Relaxed structures: Cmcm SnSe(010) on P63mc CdSe(10-10)

5 cells of SnSe(010) on 3 of CdSe(10-10), with [100] along [1-210]; the film is strained by +1.7% and +0.0% in the plane and −0.2% along its normal. The learned potential PET-MAD placed the film on the substrate, for up to three pairs of terminations. DFT then relaxed up to 6 Å on each side of the interface, with the rest of the substrate held and the rest of the film rigid, and the same atoms of each slab alone.

The interface (36 Cd, 76 Se and 40 Sn atoms), relaxed in r2SCAN+rVV10:
152
Lattice="4.3285 0 0 0 21.146 0 0 0 57.6" pbc="T T F"
Se 2.163 4.154 6.985
Se 2.163 11.203 6.985
Se 2.163 18.252 6.985
Cd 2.167 6.535 7.822
Cd 2.167 13.584 7.822
Cd 2.167 20.633 7.822
Cd 0 3.524 8.333
Cd 0 10.572 8.333
Cd 0 17.621 8.333
Se 0.001 0.805 8.453
Se 0.001 7.853 8.453
Se 0.001 14.902 8.453
Se 4.328 4.354 10.887
Se 4.328 11.402 10.887
Se 4.328 18.451 10.887
Cd 0.001 7.003 10.972
Cd 0.001 14.052 10.972
Cd 0.001 21.1 10.972
Se 2.164 0.87 12.165
Cd 2.164 3.523 12.165
Se 2.164 7.919 12.165
Cd 2.164 10.571 12.165
Se 2.164 14.967 12.165
Cd 2.164 17.62 12.165
Cd 2.164 -0.002 14.664
Se 2.164 4.394 14.664
Cd 2.164 7.047 14.664
Se 2.164 11.443 14.664
Cd 2.164 14.096 14.664
Se 2.164 18.492 14.664
Se 0 0.87 15.913
Cd 0 3.523 15.913
Se 0 7.919 15.913
Cd 0 10.571 15.913
Se 0 14.967 15.913
Cd 0 17.62 15.913
Cd 0 -0.002 18.412
Se 0 4.394 18.412
Cd 0 7.047 18.412
Se 0 11.443 18.412
Cd 0 14.096 18.412
Se 0 18.492 18.412
Se 2.164 0.87 19.662
Cd 2.164 3.523 19.662
Se 2.164 7.919 19.662
Cd 2.164 10.571 19.662
Se 2.164 14.967 19.662
Cd 2.164 17.62 19.662
Cd 2.164 -0.002 22.161
Se 2.164 4.394 22.161
Cd 2.164 7.047 22.161
Se 2.164 11.443 22.161
Cd 2.164 14.096 22.161
Se 2.164 18.492 22.161
Se 0 0.92 23.32
Se 0.002 7.896 23.398
Cd 0.001 10.544 23.411
Se 0.001 14.968 23.376
Cd 0 17.612 23.373
Cd 4.328 3.579 23.455
Cd 4.319 0.081 25.801
Cd 0.021 7.069 25.921
Se 4.274 11.397 25.93
Cd 0.016 14.044 25.858
Se 0.001 18.504 25.88
Se 4.271 4.366 26.002
Cd 2.165 17.248 26.561
Cd 2.09 3.196 26.988
Se 2.155 0.611 27.12
Se 2.183 7.867 27.147
Cd 2.092 10.477 27.131
Se 2.18 14.777 27.14
Sn 2.421 11.457 29.941
Sn 2.257 19.974 29.914
Sn 2.381 3.078 29.995
Sn 2.23 7.251 30.094
Sn 2.22 15.663 30.133
Se 4.162 17.752 30.088
Se 4.156 0.917 30.228
Se 4.204 5.139 30.204
Se 4.184 9.302 30.237
Se 4.189 13.519 30.202
Se 1.986 2.996 32.618
Se 1.99 11.429 32.552
Se 1.992 19.912 32.653
Sn 0.121 17.798 32.84
Sn 0.112 0.858 32.93
Sn 0.136 5.155 32.947
Se 2.011 7.23 32.933
Sn 0.113 13.552 32.942
Se 1.992 15.651 32.889
Sn 0.13 9.302 32.966
Sn 4.071 2.981 35.909
Sn 4.071 7.21 35.909
Sn 4.071 11.439 35.909
Sn 4.071 15.669 35.909
Sn 4.071 19.898 35.909
Se 1.907 0.867 36.138
Se 1.907 5.096 36.138
Se 1.907 9.326 36.138
Se 1.907 13.555 36.138
Se 1.907 17.784 36.138
Se 4.072 2.983 38.605
Se 4.072 7.212 38.605
Se 4.072 11.441 38.605
Se 4.072 15.67 38.605
Se 4.072 19.9 38.605
Sn 1.905 0.867 38.833
Sn 1.905 5.096 38.833
Sn 1.905 9.325 38.833
Sn 1.905 13.554 38.833
Sn 1.905 17.783 38.833
Sn 1.907 2.981 41.768
Sn 1.907 7.21 41.768
Sn 1.907 11.439 41.768
Sn 1.907 15.669 41.768
Sn 1.907 19.898 41.768
Se 4.071 0.867 41.997
Se 4.071 5.096 41.997
Se 4.071 9.326 41.997
Se 4.071 13.555 41.997
Se 4.071 17.784 41.997
Se 1.907 2.983 44.464
Se 1.907 7.212 44.464
Se 1.907 11.441 44.464
Se 1.907 15.67 44.464
Se 1.907 19.9 44.464
Sn 4.069 0.867 44.692
Sn 4.069 5.096 44.692
Sn 4.069 9.325 44.692
Sn 4.069 13.554 44.692
Sn 4.069 17.783 44.692
Sn 3.595 2.896 47.659
Sn 3.595 7.125 47.659
Sn 3.595 11.354 47.659
Sn 3.595 15.583 47.659
Sn 3.595 19.812 47.659
Se 1.74 0.788 47.91
Se 1.74 5.018 47.91
Se 1.74 9.247 47.91
Se 1.74 13.476 47.91
Se 1.74 17.705 47.91
Se 3.929 2.895 50.353
Se 3.929 7.124 50.353
Se 3.929 11.353 50.353
Se 3.929 15.582 50.353
Se 3.929 19.811 50.353
Sn 1.475 0.771 50.613
Sn 1.475 5.001 50.613
Sn 1.475 9.23 50.613
Sn 1.475 13.459 50.613
Sn 1.475 17.688 50.613

The strained slab of Cmcm SnSe(010) alone (40 Se and 40 Sn atoms), relaxed in r2SCAN+rVV10:
80
Lattice="4.3285 0 0 0 21.146 0 0 0 34.56" pbc="T T F"
Sn 2.219 2.984 6.993
Sn 2.22 7.213 6.992
Sn 2.219 11.442 6.992
Sn 2.219 15.671 6.992
Sn 2.219 19.901 6.992
Se 4.093 0.87 7.249
Se 4.093 5.099 7.248
Se 4.093 9.328 7.248
Se 4.093 13.558 7.248
Se 4.092 17.787 7.248
Se 1.934 2.986 9.678
Se 1.934 7.215 9.677
Se 1.934 11.444 9.677
Se 1.934 15.673 9.677
Se 1.934 19.902 9.678
Sn 0.07 0.871 9.94
Sn 0.07 5.1 9.94
Sn 0.07 9.329 9.94
Sn 0.07 13.558 9.94
Sn 0.071 17.788 9.94
Sn 3.957 3.015 12.884
Sn 3.957 7.244 12.884
Sn 3.957 11.473 12.884
Sn 3.957 15.703 12.884
Sn 3.957 19.932 12.884
Se 1.793 0.901 13.112
Se 1.793 5.131 13.112
Se 1.793 9.36 13.112
Se 1.793 13.589 13.112
Se 1.793 17.818 13.112
Se 3.958 3.017 15.579
Se 3.958 7.246 15.579
Se 3.958 11.475 15.579
Se 3.958 15.704 15.579
Se 3.958 19.934 15.579
Sn 1.791 0.901 15.808
Sn 1.791 5.13 15.808
Sn 1.791 9.359 15.808
Sn 1.791 13.588 15.808
Sn 1.791 17.817 15.808
Sn 1.793 3.015 18.743
Sn 1.793 7.244 18.743
Sn 1.793 11.473 18.743
Sn 1.793 15.703 18.743
Sn 1.793 19.932 18.743
Se 3.957 0.901 18.971
Se 3.957 5.131 18.971
Se 3.957 9.36 18.971
Se 3.957 13.589 18.971
Se 3.957 17.818 18.971
Se 1.794 3.017 21.438
Se 1.794 7.246 21.438
Se 1.794 11.475 21.438
Se 1.794 15.704 21.438
Se 1.794 19.934 21.438
Sn 3.955 0.901 21.667
Sn 3.955 5.13 21.667
Sn 3.955 9.359 21.667
Sn 3.955 13.588 21.667
Sn 3.955 17.817 21.667
Sn 3.481 2.93 24.634
Sn 3.481 7.159 24.634
Sn 3.481 11.388 24.634
Sn 3.481 15.617 24.634
Sn 3.481 19.846 24.634
Se 1.627 0.823 24.885
Se 1.627 5.052 24.885
Se 1.627 9.281 24.885
Se 1.627 13.51 24.885
Se 1.627 17.739 24.885
Se 3.815 2.929 27.328
Se 3.815 7.158 27.328
Se 3.815 11.387 27.328
Se 3.815 15.616 27.328
Se 3.815 19.846 27.328
Sn 1.362 0.805 27.588
Sn 1.362 5.035 27.588
Sn 1.362 9.264 27.588
Sn 1.362 13.493 27.588
Sn 1.362 17.722 27.588
